Zr2Ti2Mn3Rh (P4/mmm)

This crystal was modelled from Ti4Mn3Rh (P4/mmm; itself a constructed crystal) by making a 4 + 4 superlattice of Ti and Zr (001) planes.

r2SCAN: meta-GGA DFT (VASP), gave the structure
PBEsol: plane-wave DFT (VASP), relaxed for itself
PET-OMat-S: machine-learned potential, relaxed for itself

Computing times, on virtual CPUs of a shared Intel Xeon server
Method | k-points | One run
r2SCAN (VASP) | 10×10×1 | not given
PBEsol (VASP) | 10×10×1 | not given
PET-OMat-S | n/a | under 1 s on 1 CPU
PBEsol+DMFT (w2dynamics) | 12×12×2 | 22 min on 16 CPUs
One run is the wall time to compute the 16-atom cell from scratch, at fixed geometry with those k-points, plus any analysis of its bands, orbitals and charges, which differs between methods. DMFT's k-points and times are for primitive cells, which can have fewer atoms, and one run covers its bands and all the iterations of its loop.

r2SCAN tends to overstate a metal's moments. The formation energy's elemental references include antiferromagnetic fcc Mn. Bulk Zr2Ti2Mn3Rh (4 + 4 superlattice) was computed with parallel spins. At its relaxed geometry under PBEsol, one antiparallel start ends within 15 meV per magnetic atom, so the true order is left open. That test may not hold for r2SCAN, which finds much larger moments. A review of the runs doubts the spin moment per atom from LDA (GPAW) and WC (FLEUR), as the result may owe much to the strain of another method's geometry.

data_Zr2Ti2Mn3Rh
_symmetry_space_group_name_H-M 'P4/mmm'
_symmetry_Int_Tables_number 123
_cell_length_a 3.114
_cell_length_b 3.114
_cell_length_c 27.257
_cell_angle_alpha 90
_cell_angle_beta 90
_cell_angle_gamma 90
loop_
_atom_site_label
_atom_site_fract_x
_atom_site_fract_y
_atom_site_fract_z
Zr1 0 0 0.207
Ti1 0 0 0.3342
Zr2 0 0 0.0651
Ti2 0 0 0.4427
Mn1 0.5 0.5 0.2783
Mn2 0.5 0.5 0.1344
Mn3 0.5 0.5 0.3883
Rh1 0.5 0.5 0
Rh2 0.5 0.5 0.5

Property | Method and value
Formation energy (eV/atom) | PBEsol gives −0.337, PET-OMat-S gives −0.345
Spin moment per atom (μB) | PBEsol gives 0.14
Volume per atom (Å³) | PBEsol gives 14.54, PET-OMat-S gives 15.15
Bulk modulus (GPa) | PET-OMat-S gives 148

All-electron WC in the program FLEUR disagrees on the spin moment per atom, giving 0.47 μB. LDA in the program GPAW disagrees on the spin moment per atom, giving 0.41 μB. Dynamical mean-field theory (PBEsol+DMFT in w2dynamics; U = 6 eV and J = 0.76 eV on Mn d; U = 4.5 eV and J = 0.67 eV on Rh d; U = 3.7 eV and J = 0.57 eV on Ti d) describes the paramagnet at 600 K. Such results depend on U and J. The paramagnet is a bad metal, in which d electrons of Mn scatter too strongly to form quasiparticles, so it has no mass enhancement. It has unscreened d moments of up to 2.8 μB.

At 0 K, PET-OMat-S finds no imaginary vibration in a supercell of 64 atoms.